Relaxed structures from a DFT study of the Ga vacancy at the Ga core of the 30° Shockley partial in GaAs (F-43m)

They can include metastable forms and reference structures, such as a clean host or a free molecule. Learned potentials proposed many of the starting structures, and made any amorphous part.

The defect in the dipole's cell (As288Ga287, charge -2, net moment 1 μB), relaxed in r2SCAN:
575
Lattice="21.4436 -19.6645 0.9696 20.3312 19.6645 -0.8532 0 0 16.0337" pbc="T T T"
As 12.493 9.409 -0.359
Ga 28.731 10.229 -0.285
As 17.197 6.132 -0.182
Ga 26.468 6.939 -0.191
As 19.491 9.396 -0.165
As 26.431 9.391 -0.202
Ga 14.824 10.231 -0.241
Ga 21.809 10.21 -0.155
As 14.844 12.695 -0.229
As 21.918 2.85 -0.058
Ga 17.256 3.677 -0.113
Ga 24.226 3.664 -0.078
As 24.16 6.119 -0.14
Ga 19.518 6.941 -0.145
As 21.811 12.666 -0.127
Ga 17.177 13.502 -0.147
Ga 24.123 13.487 -0.15
As 24.155 15.941 -0.08
As 17.237 15.957 -0.078
Ga 19.568 16.783 -0.037
As 12.901 -0.433 0.1
Ga 15.163 0.398 0.055
Ga 22.041 0.397 0.058
Ga 26.851 -2.865 0.25
Ga 12.952 -2.888 0.276
As 29.291 -6.939 0.409
As 31.625 -3.584 0.399
Ga 10.727 -6.253 0.472
Ga 31.617 -6.055 0.503
As 10.717 -3.845 0.477
As 8.397 -7.001 0.599
Ga 6.125 -2.874 0.728
Ga 33.974 -2.789 0.829
As 6.208 -0.408 0.893
Ga 3.952 0.422 0.955
As 41.166 -0.415 1.065
Ga 38.856 0.412 1.086
As 34.122 -0.342 1.192
As 4.224 2.876 1.199
Ga 6.586 3.673 1.272
As 6.639 6.137 1.371
Ga 34.468 3.727 1.471
As 34.518 6.178 1.522
Ga 8.983 6.926 1.554
Ga 11.327 10.257 1.62
As 11.416 2.797 1.683
As 32.162 3 1.655
As 13.687 6.125 1.722
Ga 29.91 6.998 1.675
As 29.892 9.439 1.701
Ga 13.73 3.664 1.796
As 27.625 6.131 1.807
Ga 16.014 6.946 1.804
As 15.998 9.405 1.776
As 22.964 9.387 1.847
Ga 18.324 10.217 1.834
Ga 25.275 10.203 1.811
As 25.265 12.653 1.839
As 9.511 -0.608 1.941
As 18.436 2.856 1.917
As 25.39 2.854 1.934
Ga 20.75 3.667 1.934
Ga 27.696 3.67 1.854
As 20.684 6.121 1.869
Ga 22.999 6.933 1.863
As 18.336 12.675 1.859
Ga 20.658 13.492 1.884
Ga 23.027 16.779 1.947
As 30.004 -0.413 2.001
As 20.707 15.948 1.958
As 16.276 -0.414 2.106
As 23.213 -0.423 2.077
Ga 11.696 0.368 2.079
Ga 18.577 0.405 2.072
Ga 25.51 0.401 2.054
As 18.709 -16.792 2.179
Ga 21.025 -15.966 2.159
As 21.099 -13.508 2.242
As 21.04 -3.687 2.196
Ga 16.398 -2.866 2.214
Ga 23.353 -2.874 2.204
Ga 16.485 -12.675 2.299
Ga 23.421 -12.69 2.258
As 16.498 -10.222 2.328
As 23.446 -10.232 2.289
Ga 18.805 -9.408 2.287
Ga 25.772 -9.418 2.335
As 18.786 -6.954 2.272
As 25.764 -6.962 2.312
Ga 14.15 -6.145 2.345
Ga 21.097 -6.14 2.26
As 14.103 -3.693 2.29
As 28.051 -3.682 2.297
Ga 30.375 -2.815 2.335
Ga 32.144 0.652 2.341
Ga 28.09 -6.135 2.384
As 30.449 -10.261 2.486
Ga 11.874 -9.43 2.461
As 11.858 -6.989 2.489
As 32.789 -6.934 2.538
Ga 9.545 -2.961 2.459
Ga 7.237 -6.196 2.621
Ga 35.13 -6.141 2.74
As 7.249 -3.757 2.684
As 35.181 -3.684 2.808
Ga 37.535 -2.886 2.91
Ga 7.52 0.397 2.887
As 2.823 -0.42 2.952
Ga 0.534 0.417 2.994
As 37.769 -0.433 3.103
Ga 35.484 0.373 3.152
As 7.779 2.835 3.284
As 35.608 2.857 3.431
Ga 33.38 6.987 3.546
Ga 10.155 3.584 3.603
As 10.161 6.071 3.595
Ga 31.09 3.841 3.685
As 31.051 6.259 3.684
Ga 12.489 6.929 3.699
As 12.493 9.404 3.651
Ga 28.739 10.224 3.726
As 14.928 2.848 3.845
As 17.19 6.125 3.827
Ga 26.472 6.943 3.814
As 19.489 9.395 3.843
As 26.435 9.396 3.807
Ga 14.826 10.219 3.769
As 14.847 12.681 3.787
As 28.846 2.859 3.865
Ga 17.251 3.669 3.899
Ga 24.232 3.666 3.93
As 24.164 6.122 3.87
Ga 19.513 6.938 3.864
Ga 21.808 10.21 3.853
As 21.812 12.667 3.88
Ga 17.178 13.489 3.868
Ga 24.127 13.488 3.858
As 17.233 15.945 3.946
As 24.169 15.946 3.929
Ga 28.927 0.379 4.038
As 21.926 2.852 3.951
Ga 19.561 16.775 3.977
As 19.771 -0.417 4.076
As 26.639 -0.423 4.098
Ga 15.068 0.4 4.091
Ga 22.068 0.4 4.072
As 22.178 -16.785 4.155
Ga 17.568 -15.967 4.205
Ga 24.51 -15.959 4.174
As 17.576 -3.689 4.214
As 24.534 -3.693 4.231
Ga 19.878 -2.869 4.191
As 12.753 -0.435 4.18
As 17.635 -13.506 4.285
As 24.582 -13.501 4.264
Ga 19.945 -12.687 4.255
Ga 26.916 -12.689 4.332
As 19.964 -10.229 4.287
Ga 15.347 -9.41 4.343
Ga 22.28 -9.412 4.289
As 15.326 -6.961 4.332
As 22.266 -6.957 4.273
Ga 17.629 -6.14 4.277
Ga 24.587 -6.146 4.3
Ga 12.937 -2.883 4.296
Ga 26.854 -2.869 4.267
As 13.049 -10.241 4.431
As 26.949 -10.226 4.354
As 29.298 -6.935 4.414
As 31.657 -3.585 4.413
Ga 29.285 -9.408 4.462
Ga 10.683 -6.153 4.496
Ga 31.629 -6.066 4.507
As 10.645 -3.691 4.512
As 8.388 -6.995 4.61
Ga 6.157 -2.904 4.73
Ga 34.041 -2.849 4.823
Ga 32.255 0.651 4.837
As 6.335 -0.438 4.876
Ga 4.034 0.416 4.954
As 41.159 -0.425 5.1
Ga 38.877 0.416 5.147
As 34.389 -0.431 5.201
As 4.234 2.875 5.202
Ga 6.587 3.682 5.27
As 6.639 6.143 5.375
Ga 34.516 3.753 5.46
As 34.538 6.193 5.531
As 32.237 2.973 5.641
Ga 8.983 6.929 5.558
Ga 11.327 10.254 5.628
As 11.38 2.781 5.705
As 13.675 6.11 5.735
Ga 29.911 6.998 5.717
As 29.894 9.436 5.722
Ga 13.719 3.643 5.812
As 27.625 6.133 5.818
Ga 16.007 6.934 5.814
As 15.995 9.394 5.787
Ga 18.322 10.208 5.843
Ga 25.273 10.197 5.821
As 18.444 2.857 5.923
As 25.392 2.852 5.948
Ga 20.756 3.67 5.941
Ga 27.69 3.675 5.855
As 20.685 6.123 5.877
Ga 22.999 6.933 5.871
As 22.962 9.386 5.856
As 25.258 12.647 5.852
As 18.337 12.665 5.871
Ga 20.658 13.486 5.893
As 30.272 -0.344 6.015
As 20.706 15.943 5.966
Ga 23.023 16.779 5.951
As 16.32 -0.422 6.066
As 23.223 -0.42 6.105
Ga 18.608 0.407 6.057
Ga 25.521 0.4 6.096
As 18.716 -16.786 6.194
Ga 21.031 -15.957 6.171
As 21.049 -3.685 6.21
Ga 16.415 -2.875 6.211
Ga 23.363 -2.872 6.219
Ga 11.619 0.372 6.238
As 21.101 -13.5 6.253
Ga 16.506 -12.667 6.306
Ga 23.421 -12.678 6.268
As 16.505 -10.217 6.339
As 23.45 -10.221 6.297
Ga 18.813 -9.404 6.298
Ga 25.777 -9.407 6.346
As 18.791 -6.952 6.284
As 25.777 -6.947 6.321
Ga 14.165 -6.163 6.342
Ga 21.103 -6.138 6.271
As 14.124 -3.712 6.278
As 28.081 -3.66 6.304
Ga 30.409 -2.784 6.338
Ga 11.884 -9.455 6.443
As 11.873 -7.018 6.442
Ga 28.108 -6.121 6.392
As 30.448 -10.259 6.494
As 32.789 -6.936 6.551
Ga 7.232 -6.215 6.639
Ga 9.527 -3.012 6.617
As 7.225 -3.775 6.72
Ga 35.134 -6.159 6.759
As 35.185 -3.703 6.837
Ga 37.534 -2.886 6.934
As 2.834 -0.418 6.929
Ga 0.553 0.421 6.99
Ga 7.332 0.425 6.968
As 9.51 -0.618 7.24
As 37.749 -0.426 7.153
Ga 35.479 0.448 7.214
As 7.751 2.848 7.295
As 35.617 2.899 7.448
Ga 10.146 3.596 7.627
As 10.151 6.079 7.605
Ga 33.387 6.985 7.564
Ga 31.103 3.735 7.682
As 31.081 6.183 7.691
Ga 12.486 6.932 7.709
As 12.491 9.406 7.661
Ga 28.732 10.214 7.742
As 17.196 6.133 7.836
Ga 26.468 6.933 7.83
As 26.431 9.385 7.816
Ga 14.826 10.216 7.781
As 14.849 12.675 7.804
As 14.95 2.85 7.851
As 28.837 2.882 7.881
Ga 17.263 3.68 7.903
Ga 24.233 3.665 7.945
As 24.16 6.119 7.88
Ga 19.517 6.942 7.872
As 19.488 9.396 7.854
Ga 21.806 10.208 7.863
As 21.804 12.663 7.892
Ga 17.18 13.488 7.877
Ga 24.116 13.479 7.869
As 24.134 15.933 7.94
Ga 29.06 0.44 8.014
As 21.926 2.851 7.961
As 17.241 15.943 7.959
Ga 19.57 16.776 7.99
As 12.966 -0.46 8.131
As 19.757 -0.414 8.092
As 26.751 -0.41 8.097
Ga 15.213 0.409 8.065
Ga 22.062 0.399 8.093
As 22.182 -16.782 8.165
Ga 17.592 -15.957 8.226
Ga 24.513 -15.956 8.181
As 17.573 -3.687 8.226
As 24.556 -3.679 8.241
Ga 19.877 -2.866 8.201
As 17.642 -13.499 8.3
As 24.582 -13.499 8.27
Ga 19.951 -12.681 8.269
Ga 26.918 -12.692 8.341
As 19.971 -10.223 8.298
Ga 22.287 -9.405 8.3
As 15.321 -6.963 8.345
As 22.277 -6.95 8.282
Ga 17.626 -6.14 8.288
Ga 24.599 -6.134 8.31
Ga 12.988 -2.921 8.295
Ga 26.885 -2.862 8.282
As 13.038 -10.233 8.444
As 26.949 -10.228 8.364
Ga 15.343 -9.414 8.355
As 29.294 -6.936 8.427
As 31.637 -3.594 8.428
Ga 29.282 -9.409 8.472
Ga 10.734 -6.307 8.484
Ga 31.625 -6.076 8.522
As 10.757 -3.898 8.488
As 8.396 -7.015 8.619
Ga 6.102 -2.902 8.743
Ga 34.005 -2.875 8.837
As 6.134 -0.429 8.902
Ga 3.893 0.439 8.987
As 41.195 -0.424 9.11
As 34.319 -0.43 9.189
Ga 38.911 0.418 9.166
As 4.215 2.884 9.22
Ga 6.582 3.679 9.294
As 6.634 6.141 9.391
Ga 34.549 3.741 9.515
As 34.536 6.187 9.551
Ga 8.979 6.931 9.573
Ga 11.324 10.259 9.639
Ga 32.263 0.649 9.741
As 11.427 2.808 9.694
As 32.227 3.039 9.735
As 13.689 6.13 9.74
Ga 29.925 6.97 9.721
As 29.899 9.416 9.723
As 9.581 -0.625 9.786
Ga 13.745 3.671 9.814
As 27.63 6.129 9.828
Ga 16.017 6.948 9.825
As 15.998 9.405 9.801
Ga 25.276 10.202 9.828
As 18.441 2.858 9.932
Ga 20.753 3.671 9.949
Ga 27.698 3.673 9.909
As 20.685 6.125 9.885
Ga 22.999 6.936 9.882
As 22.964 9.389 9.864
Ga 18.324 10.216 9.855
As 18.335 12.672 9.886
As 25.266 12.654 9.854
Ga 20.656 13.488 9.907
As 25.4 2.85 9.955
As 20.701 15.943 9.986
Ga 23.018 16.775 9.972
As 16.303 -0.417 10.114
As 23.265 -0.414 10.1
As 30.149 -0.394 10.138
Ga 11.771 0.389 10.065
Ga 18.595 0.408 10.085
Ga 25.585 0.399 10.103
As 18.721 -16.784 10.217
Ga 21.033 -15.957 10.186
As 21.054 -3.681 10.214
Ga 16.416 -2.871 10.228
Ga 23.369 -2.866 10.226
As 21.103 -13.5 10.265
Ga 16.504 -12.668 10.324
Ga 23.423 -12.681 10.279
As 16.505 -10.218 10.349
As 23.451 -10.223 10.308
Ga 18.813 -9.403 10.306
As 18.794 -6.95 10.291
As 25.775 -6.948 10.332
Ga 21.106 -6.134 10.278
As 14.126 -3.71 10.309
As 28.082 -3.662 10.328
Ga 25.777 -9.407 10.357
Ga 14.162 -6.163 10.36
Ga 28.104 -6.122 10.408
Ga 9.563 -3.014 10.424
Ga 30.432 -2.846 10.409
As 30.445 -10.258 10.504
Ga 11.882 -9.451 10.478
As 11.871 -7.014 10.5
As 32.783 -6.931 10.569
Ga 7.24 -6.199 10.637
As 7.253 -3.755 10.693
Ga 35.125 -6.144 10.767
Ga 7.493 0.402 10.793
As 35.167 -3.693 10.855
Ga 37.519 -2.886 10.934
As 2.805 -0.424 10.987
Ga 0.524 0.419 11.043
As 37.738 -0.429 11.133
Ga 35.452 0.387 11.331
As 7.8 2.823 11.286
As 35.609 2.877 11.504
Ga 10.178 3.591 11.626
As 10.163 6.076 11.607
Ga 33.379 6.986 11.584
As 31.074 6.195 11.711
Ga 12.492 6.935 11.718
As 12.492 9.41 11.669
Ga 28.742 10.225 11.741
As 17.194 6.129 11.845
Ga 26.473 6.945 11.838
As 26.436 9.397 11.822
Ga 14.823 10.23 11.792
As 14.838 12.692 11.816
As 14.937 2.855 11.861
As 28.847 2.867 11.908
Ga 17.258 3.674 11.914
Ga 31.123 3.757 11.876
As 24.165 6.123 11.884
Ga 19.516 6.941 11.881
As 19.491 9.397 11.862
Ga 21.81 10.212 11.871
As 21.816 12.668 11.899
Ga 17.171 13.499 11.89
Ga 24.132 13.489 11.875
As 24.178 15.946 11.942
As 21.925 2.853 11.964
Ga 24.232 3.667 11.95
As 17.218 15.953 11.973
Ga 19.549 16.777 12.002
As 19.772 -0.415 12.09
As 26.759 -0.403 12.132
Ga 15.092 0.407 12.083
Ga 22.07 0.4 12.078
As 22.176 -16.784 12.183
Ga 17.565 -15.96 12.245
Ga 24.508 -15.956 12.201
As 17.578 -3.688 12.235
As 24.548 -3.681 12.249
Ga 19.88 -2.868 12.207
As 12.791 -0.438 12.151
As 17.639 -13.5 12.314
As 24.58 -13.5 12.285
Ga 19.946 -12.681 12.279
As 19.967 -10.223 12.309
Ga 22.282 -9.406 12.309
As 22.272 -6.95 12.292
Ga 17.629 -6.14 12.295
Ga 24.593 -6.135 12.321
Ga 12.946 -2.89 12.299
Ga 26.873 -2.855 12.304
Ga 29.094 0.42 12.254
Ga 26.914 -12.69 12.355
As 26.947 -10.227 12.374
Ga 15.346 -9.412 12.366
As 15.326 -6.962 12.355
As 29.293 -6.937 12.438
As 13.047 -10.241 12.453
Ga 29.281 -9.407 12.483
Ga 10.688 -6.157 12.49
Ga 31.616 -6.047 12.536
As 10.655 -3.695 12.492
As 31.655 -3.58 12.481
As 8.392 -6.993 12.624
Ga 6.167 -2.896 12.746
Ga 34.029 -2.696 12.829
As 6.375 -0.432 12.844
Ga 4.064 0.412 12.948
As 41.125 -0.423 13.135
As 33.913 -0.258 13.067
Ga 38.826 0.405 13.195
As 4.245 2.87 13.217
Ga 6.602 3.665 13.291
As 6.646 6.131 13.386
Ga 34.375 3.752 13.512
As 34.524 6.194 13.562
Ga 8.987 6.928 13.578
Ga 11.326 10.264 13.646
As 32.227 2.677 13.698
As 11.402 2.802 13.711
Ga 29.922 6.992 13.731
As 29.894 9.434 13.731
Ga 13.728 3.658 13.83
As 13.684 6.122 13.751
As 27.626 6.138 13.833
Ga 16.012 6.944 13.832
As 15.998 9.403 13.805
Ga 25.275 10.202 13.837
As 18.441 2.858 13.939
Ga 27.683 3.679 13.903
As 20.686 6.123 13.893
Ga 23 6.934 13.887
As 22.965 9.388 13.872
Ga 18.325 10.216 13.861
As 18.34 12.672 13.886
As 25.264 12.652 13.867
Ga 20.662 13.491 13.91
As 25.383 2.85 13.96
Ga 20.753 3.669 13.956
As 20.714 15.946 13.981
Ga 23.035 16.781 13.966
As 16.299 -0.416 14.085
As 23.213 -0.422 14.103
Ga 11.601 0.376 14.147
Ga 18.592 0.406 14.069
Ga 25.514 0.392 14.084
As 18.707 -16.794 14.226
Ga 21.02 -15.962 14.198
As 21.043 -3.685 14.226
Ga 16.403 -2.868 14.225
Ga 23.356 -2.873 14.231
As 30.48 -0.248 14.171
As 21.096 -13.505 14.275
Ga 16.489 -12.668 14.332
Ga 23.416 -12.683 14.289
As 23.446 -10.226 14.316
Ga 18.807 -9.403 14.317
As 18.787 -6.95 14.304
As 25.771 -6.954 14.34
Ga 21.098 -6.138 14.288
As 14.11 -3.699 14.301
As 28.076 -3.666 14.329
As 16.501 -10.216 14.362
Ga 25.771 -9.411 14.365
Ga 14.156 -6.151 14.359
Ga 28.097 -6.119 14.413
Ga 30.366 -2.677 14.37
As 30.449 -10.26 14.511
Ga 11.876 -9.436 14.462
As 11.862 -6.995 14.46
As 32.781 -6.928 14.57
Ga 9.535 -2.965 14.58
Ga 7.236 -6.197 14.654
As 7.24 -3.76 14.732
Ga 35.111 -6.104 14.771
As 35.144 -3.642 14.846
Ga 37.492 -2.854 14.947
As 2.863 -0.417 14.934
Ga 7.409 0.406 14.947
Ga 0.569 0.415 14.998
As 9.578 -0.6 15.05
As 37.567 -0.391 15.146
Ga 35.196 0.441 15.105
As 7.767 2.838 15.312
As 35.562 2.888 15.456
Ga 10.154 3.587 15.641
Ga 31.12 3.711 15.599
As 10.158 6.074 15.62
Ga 33.357 6.998 15.578
As 31.064 6.173 15.708
Ga 12.488 6.935 15.725
Ga 28.963 0.378 15.929
As 14.944 2.848 15.869
As 28.834 2.858 15.889
As 19.736 -0.415 16.105
As 26.662 -0.42 16.104
As 22.189 -16.788 16.179
Ga 17.537 -15.972 16.239
Ga 24.52 -15.963 16.198
As 17.559 -3.681 16.244
Ga 19.865 -2.867 16.216
As 17.627 -13.51 16.317
As 24.586 -13.505 16.285
Ga 19.936 -12.689 16.286
As 19.962 -10.231 16.315
Ga 22.277 -9.414 16.317
As 22.265 -6.959 16.299
Ga 17.616 -6.135 16.305
Ga 24.585 -6.145 16.326
As 24.533 -3.693 16.257
Ga 26.922 -12.7 16.355
As 26.949 -10.235 16.378
Ga 15.333 -9.405 16.373
As 15.31 -6.953 16.364
As 13.027 -10.217 16.464
Ga 29.282 -9.41 16.488
